Relaxed surfaces of GeSLa2 (I41/amd)

Miller indices refer to the conventional cell with roughly a = 6.0 Å, c = 12.1 Å. A slab's termination, or an adsorbate's site, needn't be the most stable one. Unless it was free, the lattice is the bulk crystal's, which may come from another functional.

A (001) slab (6 Ge, 12 La and 6 S atoms), relaxed in r2SCAN:
24
Lattice="6.0888 0 0 0 6.0888 0 0 0 30.9921" pbc="T T F"
Ge 0 0 7.867
La 0 3.044 7.898
S 3.044 3.044 7.869
La 3.044 0 7.95
La 0 0 10.925
S 3.044 0 10.862
Ge 0 3.044 10.905
La 3.044 3.044 10.896
S 0 0 13.965
La 3.044 0 13.961
La 0 3.044 13.976
Ge 3.044 3.044 13.96
La 0 0 17.017
Ge 3.044 0 17.032
S 0 3.044 17.027
La 3.044 3.044 17.031
Ge 0 0 20.088
La 3.044 0 20.096
La 0 3.044 20.067
S 3.044 3.044 20.13
La 3.044 3.044 23.042
La 0 0 23.095
S 3.044 0 23.123
Ge 0 3.044 23.125

A (100) slab (8 Ge, 16 La and 8 S atoms), relaxed in r2SCAN:
32
Lattice="6.0888 0 0 0 12.2562 0 0 0 24.7732" pbc="T T F"
Ge 3.044 3.105 7.823
Ge 0 12.215 7.823
La 0 3.082 7.869
La 3.044 6.139 7.935
S 0 6.158 7.857
La 0 9.181 7.935
S 3.044 9.162 7.857
La 3.044 12.238 7.869
La 0 0.006 10.84
S 3.044 0.004 10.838
S 0 3.06 10.838
La 3.044 3.058 10.84
La 0 6.115 10.885
Ge 3.044 6.132 10.869
Ge 0 9.189 10.869
La 3.044 9.205 10.885
Ge 0 0.004 13.904
La 0 3.077 13.888
Ge 3.044 3.06 13.904
S 0 6.132 13.935
La 3.044 6.134 13.934
La 0 9.186 13.934
S 3.044 9.188 13.935
La 3.044 12.243 13.888
La 0 0.011 16.839
La 3.044 3.053 16.839
S 3.044 0.03 16.916
S 0 3.034 16.916
La 0 6.11 16.904
La 3.044 9.21 16.904
Ge 3.044 6.087 16.951
Ge 0 9.233 16.951

A (101) slab (6 Ge, 12 La and 6 S atoms), relaxed in r2SCAN:
24
Lattice="6.0888 0 0 -3.0444 6.8426 0 0 0 30.6499" pbc="T T F"
S 0 1.537 7.92
La 3.044 1.489 7.957
Ge 3.044 4.085 9.213
La 0 4.035 9.296
La 0 0.038 10.475
Ge 3.044 0.043 10.49
S 0 2.779 11.939
La 3.044 2.798 11.946
La 0 5.529 13.269
S 3.044 5.535 13.263
La 0 1.404 14.64
Ge 3.044 1.419 14.647
Ge 0 4.174 16.003
La 3.044 4.19 16.01
S 0 0.059 17.387
La 3.044 0.064 17.381
La 0 2.795 18.704
S 3.044 2.814 18.71
Ge 0 5.55 20.16
La 3.044 5.556 20.175
Ge 0 1.508 21.437
La 3.044 1.558 21.354
La 0 4.104 22.693
S 3.044 4.057 22.73

A (105) slab (10 Ge, 20 La and 10 S atoms), relaxed in r2SCAN:
40
Lattice="6.0888 0 0 -3.0444 16.4092 0 0 0 26.4706" pbc="T T F"
S 3.044 3.232 7.929
La 0 3.261 7.937
Ge 0 10.092 8.446
La 3.044 10.023 8.473
Ge 0 0.612 9.018
La 3.044 0.607 9.117
S 3.044 7.436 9.637
La 0 7.482 9.713
S 0 14.302 10.217
La 3.044 14.253 10.199
Ge 0 4.585 10.554
La 3.044 4.603 10.566
La 0 11.429 11.167
Ge 3.044 11.386 11.153
S 3.044 1.745 11.815
La 0 1.758 11.852
S 0 8.572 12.402
La 3.044 8.578 12.429
La 0 15.329 12.989
Ge 3.044 15.359 13.002
La 0 5.731 13.481
Ge 3.044 5.701 13.469
La 3.044 12.481 14.042
S 0 12.488 14.069
La 3.044 2.892 14.618
S 0 2.906 14.656
La 0 9.631 15.303
Ge 3.044 9.673 15.317
La 0 0.047 15.905
Ge 3.044 0.065 15.916
S 0 6.757 16.254
La 3.044 6.806 16.272
La 0 13.578 16.758
S 3.044 13.624 16.834
La 0 4.043 17.354
Ge 3.044 4.038 17.452
Ge 0 10.968 18.025
La 3.044 11.036 17.997
S 0 1.419 18.542
La 3.044 1.39 18.533
